Relaxed structures: F-43m AlAs(110) on P43212 Cu2S(100)

2 cells of AlAs(110) on 1 of Cu2S(100), with [1-10] along [010]; the film is strained by −1.0% and −1.9% in the plane and +1.0% along its normal. The learned potential PET-MAD placed the film on the substrate, for up to three pairs of terminations. DFT then relaxed up to 6 Å on each side of the interface, with the rest of the substrate held and the rest of the film rigid, and the same atoms of each slab alone.

The interface (18 Al, 18 As, 48 Cu and 24 S atoms), relaxed in r2SCAN+rVV10:
108
Lattice="3.9683 0 0 0 11.1164 0 0 0 56" pbc="T T F"
S 3.111 5.199 6.705
Cu 1.087 4.646 7.527
Cu 2.47 6.883 7.851
S 1.668 2.598 8.891
Cu 3.044 4.659 8.986
S 1.755 8.557 8.993
Cu 0.514 6.674 9.52
Cu 3.607 1.923 9.651
Cu 3.752 9.268 9.817
Cu 1.048 4.15 10.345
S 3.871 0.056 11.029
Cu 2.303 7.587 11.005
Cu 1.544 1.724 11.197
S 3.486 5.53 11.227
Cu 1.878 10.222 11.769
Cu 0.033 3.752 12.629
Cu 3.316 0.922 13.108
S 1.994 2.779 13.113
Cu 0.652 6.48 13.097
S 1.974 8.337 13.093
Cu 0.005 9.259 13.755
Cu 1.99 4.636 14.434
S 0.01 0 15.077
Cu 1.332 1.857 15.081
S 3.958 5.558 15.097
Cu 2.636 7.415 15.092
Cu 1.979 10.194 15.739
Cu 3.963 3.701 16.419
Cu 3.316 0.922 17.076
S 1.994 2.779 17.081
Cu 0.652 6.48 17.066
S 1.974 8.337 17.061
Cu 0.005 9.259 17.723
Cu 1.99 4.636 18.403
S 0.01 0 19.045
Cu 1.332 1.857 19.05
S 3.958 5.558 19.065
Cu 2.636 7.415 19.061
Cu 1.979 10.194 19.707
Cu 3.963 3.701 20.387
Cu 3.316 0.922 21.045
S 1.994 2.779 21.049
Cu 0.652 6.48 21.034
S 1.974 8.337 21.029
Cu 0.005 9.259 21.692
Cu 1.99 4.636 22.371
S 0.01 0 23.014
Cu 1.332 1.857 23.018
S 3.958 5.558 23.033
Cu 2.636 7.415 23.029
Cu 1.979 10.194 23.676
Cu 3.963 3.701 24.355
Cu 3.316 0.922 25.013
S 1.994 2.779 25.017
Cu 0.652 6.48 25.002
S 1.974 8.337 24.998
Cu 3.923 9.326 25.588
Cu 2.419 4.712 26.289
Cu 2.823 7.337 26.817
Cu 1.299 1.992 26.999
S 0.305 11.022 27.026
S 0.411 5.54 27.092
Cu 1.904 9.66 27.831
Cu 3.862 3.695 28.318
Cu 3.15 1.189 28.406
Cu 0.79 7.348 28.433
S 1.941 2.9 29.073
S 2.748 8.028 29.16
Cu 3.818 10.14 29.328
Cu 1.79 9.438 30.64
Cu 2.459 1.392 30.847
S 0.48 0.197 31.122
As 2.461 3.022 32.689
As 2.408 8.612 32.836
Al 0.409 10.006 33.053
Al 0.473 4.209 33.319
Al 2.432 1.815 34.893
Al 2.384 7.364 34.878
As 0.445 0.419 34.956
As 0.41 5.944 34.97
As 2.423 8.712 36.943
As 2.414 3.163 36.954
Al 0.429 4.565 37
Al 0.439 10.139 36.963
As 0.432 0.394 38.992
Al 2.415 1.8 38.992
As 0.432 5.952 38.992
Al 2.415 7.358 38.992
As 2.416 3.173 41.016
Al 0.431 4.579 41.016
As 2.416 8.731 41.016
Al 0.431 10.138 41.016
As 0.432 0.394 43.04
Al 2.415 1.8 43.04
As 0.432 5.952 43.04
Al 2.415 7.358 43.04
Al 0.433 4.559 45.037
Al 0.433 10.117 45.037
As 2.418 3.141 45.087
As 2.418 8.7 45.087
As 0.436 0.397 47.054
As 0.436 5.955 47.054
Al 2.421 1.811 47.186
Al 2.421 7.37 47.186
Al 0.43 4.137 48.641
Al 0.43 9.696 48.641
As 2.415 2.984 49.341
As 2.415 8.542 49.341

The strained slab of F-43m AlAs(110) alone (18 Al and 18 As atoms), relaxed in r2SCAN+rVV10:
36
Lattice="3.9683 0 0 0 11.1164 0 0 0 30.24" pbc="T T F"
As 2.426 2.966 6.781
As 2.427 8.525 6.782
Al 0.442 4.133 7.472
Al 0.443 9.692 7.473
Al 2.426 1.798 8.948
Al 2.426 7.356 8.948
As 0.442 0.38 9.069
As 0.442 5.938 9.069
As 2.427 3.125 11.043
As 2.427 8.683 11.043
Al 0.443 4.545 11.093
Al 0.443 10.103 11.093
As 0.443 0.373 13.094
Al 2.426 1.78 13.094
As 0.443 5.932 13.094
Al 2.426 7.338 13.094
As 2.427 3.152 15.118
Al 0.442 4.559 15.118
As 2.427 8.711 15.118
Al 0.442 10.117 15.118
As 0.443 0.373 17.143
Al 2.426 1.78 17.143
As 0.443 5.932 17.143
Al 2.426 7.338 17.143
Al 0.444 4.538 19.14
Al 0.444 10.096 19.14
As 2.428 3.121 19.189
As 2.428 8.679 19.189
As 0.447 0.376 21.156
As 0.447 5.934 21.156
Al 2.432 1.791 21.288
Al 2.432 7.349 21.288
Al 0.441 4.117 22.743
Al 0.441 9.675 22.743
As 2.426 2.963 23.444
As 2.426 8.522 23.444
